Relaxed structures: I41/amd NbBO4(110) on Cmcm TlI(010)

2 cells of NbBO4(110) on 2 of TlI(010), with [1-1-1] along [001]; the film is strained by +3.3% and −3.7% in the plane and +0.5% along its normal. The learned potential PET-MAD placed the film on the substrate, for up to three pairs of terminations. DFT then relaxed up to 6 Å on each side of the interface, with the rest of the substrate held and the rest of the film rigid, and the same atoms of each slab alone.

The interface (16 B, 12 I, 16 Nb, 64 O and 12 Tl atoms), relaxed in r2SCAN+rVV10:
120
Lattice="0 5.2152 0 -9.1852 0 0 0 0 50.4" pbc="T T F"
Tl -6.891 3.899 6.824
Tl -2.299 3.899 6.824
I -4.598 1.3 7.183
I -0.006 1.3 7.183
I -6.882 3.916 10.135
I -2.289 3.916 10.135
Tl -4.592 1.306 10.497
Tl 0.001 1.306 10.497
Tl -4.593 3.911 13.236
Tl 0 3.911 13.236
I -6.889 1.304 13.634
I -2.296 1.304 13.634
I -4.593 3.911 16.557
I 0 3.911 16.557
Tl -6.889 1.304 16.956
Tl -2.296 1.304 16.956
Tl -2.267 3.92 19.686
Tl -6.916 3.91 19.769
I -4.597 1.306 20.002
I -9.177 1.312 20.13
I -2.272 3.951 22.973
I -6.884 3.886 23.135
Tl -4.566 1.291 23.267
Tl -0.004 1.388 23.489
O -7.445 0.308 26.314
O -4.894 0.395 26.289
O -2.843 2.868 26.297
O -0.294 2.984 26.28
B -6.164 0.336 27.047
B -1.563 2.931 27.038
Nb -3.859 1.63 27.313
Nb -8.451 4.237 27.292
O -5.879 1.54 27.912
O -1.831 1.711 27.895
O -1.286 4.149 27.888
O -6.431 4.319 27.881
O -3.479 0.18 28.635
O -8.827 0.459 28.642
O -8.075 2.789 28.629
O -4.236 3.076 28.64
Nb -1.56 0.324 29.381
B -8.452 1.628 29.433
Nb -6.158 2.935 29.381
B -3.859 4.237 29.438
O -7.25 1.413 30.203
O -0.469 1.85 30.201
O -2.655 4.017 30.202
O -5.064 4.46 30.201
O -2.657 1.407 30.798
O -5.062 1.85 30.797
O -7.251 4.016 30.797
O -0.469 4.457 30.797
Nb -6.156 0.327 31.607
B -3.86 1.63 31.591
Nb -1.564 2.934 31.607
B -8.452 4.237 31.591
O -8.057 0.171 32.389
O -4.258 0.488 32.397
O -3.464 2.779 32.389
O -8.851 3.096 32.397
O -1.168 1.474 33.02
O -6.557 1.793 33.012
O -5.76 4.081 33.02
O -1.964 4.4 33.012
B -1.564 0.326 33.819
Nb -8.453 1.631 33.802
B -6.157 2.933 33.819
Nb -3.86 4.238 33.802
O -0.364 0.111 34.612
O -2.762 0.535 34.617
O -4.956 2.718 34.612
O -7.355 3.143 34.617
O -4.954 0.111 35.214
O -7.354 0.534 35.208
O -0.362 2.719 35.214
O -2.761 3.142 35.208
B -6.156 0.326 36.007
Nb -3.86 1.63 36.023
B -1.563 2.933 36.007
Nb -8.453 4.238 36.023
O -5.76 1.475 36.805
O -1.962 1.792 36.813
O -1.168 4.082 36.805
O -6.554 4.399 36.813
O -3.464 0.17 37.436
O -8.853 0.489 37.428
O -8.057 2.778 37.436
O -4.261 3.096 37.428
Nb -1.564 0.327 38.218
B -8.453 1.629 38.235
Nb -6.157 2.934 38.218
B -3.861 4.237 38.235
O -7.251 1.405 39.022
O -0.468 1.85 39.027
O -2.659 4.012 39.022
O -5.06 4.457 39.027
O -2.656 1.412 39.62
O -5.059 1.845 39.616
O -7.249 4.02 39.62
O -0.466 4.453 39.616
Nb -6.157 0.329 40.449
B -3.859 1.629 40.385
Nb -1.564 2.937 40.449
B -8.451 4.237 40.385
O -8.088 0.191 41.186
O -4.227 0.465 41.189
O -3.496 2.799 41.186
O -8.819 3.073 41.189
O -1.302 1.547 41.931
O -6.42 1.721 41.924
O -5.895 4.155 41.931
O -1.827 4.329 41.924
Nb -8.452 1.631 42.526
Nb -3.859 4.238 42.526
B -1.566 0.328 42.791
B -6.159 2.936 42.791
O -2.833 0.26 43.545
O -0.295 0.393 43.542
O -7.426 2.868 43.545
O -4.888 3 43.542

The slab of Cmcm TlI(010) alone (12 I and 12 Tl atoms), relaxed in r2SCAN+rVV10:
24
Lattice="0 5.2152 0 -9.1852 0 0 0 0 30.24" pbc="T T F"
Tl -6.891 3.899 6.846
Tl -2.299 3.899 6.846
I -4.598 1.3 7.204
I -0.006 1.3 7.204
I -6.882 3.916 10.157
I -2.289 3.916 10.157
Tl -4.592 1.306 10.519
Tl 0.001 1.306 10.519
Tl -4.593 3.911 13.257
Tl 0 3.911 13.257
I -6.889 1.304 13.656
I -2.296 1.304 13.656
I -4.593 3.911 16.579
I 0 3.911 16.579
Tl -6.889 1.304 16.978
Tl -2.296 1.304 16.978
Tl -6.883 3.912 19.73
Tl -2.291 3.912 19.73
I -9.18 1.306 20.091
I -4.586 1.306 20.092
I -6.888 3.909 23.055
I -2.298 3.91 23.057
Tl -9.181 1.295 23.389
Tl -4.591 1.295 23.394

The strained slab of I41/amd NbBO4(110) alone (16 B, 16 Nb and 64 O atoms), relaxed in r2SCAN+rVV10:
96
Lattice="0 5.2152 0 -9.1852 0 0 0 0 30.72" pbc="T T F"
O -7.423 0.266 6.741
O -4.879 0.384 6.743
O -2.83 2.873 6.741
O -0.285 2.992 6.742
B -6.152 0.327 7.489
B -1.558 2.934 7.489
Nb -3.855 1.63 7.75
Nb -8.448 4.238 7.75
O -5.881 1.549 8.342
O -1.83 1.717 8.348
O -1.288 4.157 8.343
O -6.423 4.324 8.348
O -3.48 0.187 9.088
O -8.823 0.469 9.085
O -8.073 2.795 9.088
O -4.231 3.076 9.086
Nb -1.558 0.327 9.826
Nb -6.151 2.934 9.826
B -8.447 1.63 9.885
B -3.854 4.238 9.885
O -7.242 1.409 10.65
O -0.464 1.848 10.655
O -2.65 4.017 10.65
O -5.056 4.456 10.655
O -2.651 1.408 11.249
O -5.055 1.849 11.244
O -7.244 4.015 11.249
O -0.463 4.457 11.244
B -3.854 1.63 12.038
B -8.447 4.238 12.038
Nb -6.151 0.327 12.055
Nb -1.558 2.935 12.055
O -8.051 0.172 12.837
O -4.253 0.488 12.844
O -3.458 2.779 12.837
O -8.845 3.096 12.844
O -1.162 1.474 13.467
O -6.551 1.793 13.459
O -5.755 4.082 13.467
O -1.959 4.401 13.459
Nb -8.447 1.631 14.25
Nb -3.855 4.239 14.25
B -1.559 0.326 14.267
B -6.152 2.934 14.267
O -0.358 0.111 15.059
O -2.756 0.536 15.065
O -4.951 2.719 15.059
O -7.349 3.143 15.065
O -4.949 0.112 15.662
O -7.348 0.535 15.656
O -0.356 2.72 15.662
O -2.756 3.142 15.656
B -6.15 0.326 16.454
Nb -3.854 1.631 16.471
B -1.558 2.934 16.454
Nb -8.447 4.239 16.471
O -5.755 1.475 17.253
O -1.956 1.792 17.261
O -1.162 4.083 17.253
O -6.549 4.4 17.261
O -3.458 0.171 17.884
O -8.848 0.489 17.875
O -8.051 2.778 17.884
O -4.255 3.097 17.875
Nb -1.558 0.327 18.666
B -8.448 1.63 18.683
Nb -6.151 2.935 18.666
B -3.855 4.238 18.683
O -7.246 1.405 19.47
O -0.462 1.85 19.474
O -2.653 4.013 19.47
O -5.055 4.458 19.474
O -2.651 1.413 20.068
O -5.053 1.846 20.064
O -7.243 4.02 20.068
O -0.461 4.453 20.064
B -3.853 1.63 20.833
B -8.446 4.237 20.833
Nb -6.151 0.329 20.896
Nb -1.558 2.937 20.896
O -8.083 0.191 21.634
O -4.221 0.466 21.637
O -3.49 2.799 21.634
O -8.814 3.074 21.637
O -1.297 1.548 22.379
O -6.414 1.722 22.372
O -5.889 4.155 22.379
O -1.822 4.329 22.372
Nb -8.447 1.631 22.973
Nb -3.854 4.239 22.973
B -1.56 0.329 23.239
B -6.153 2.937 23.239
O -2.827 0.261 23.993
O -0.289 0.393 23.99
O -7.42 2.868 23.993
O -4.882 3.001 23.99
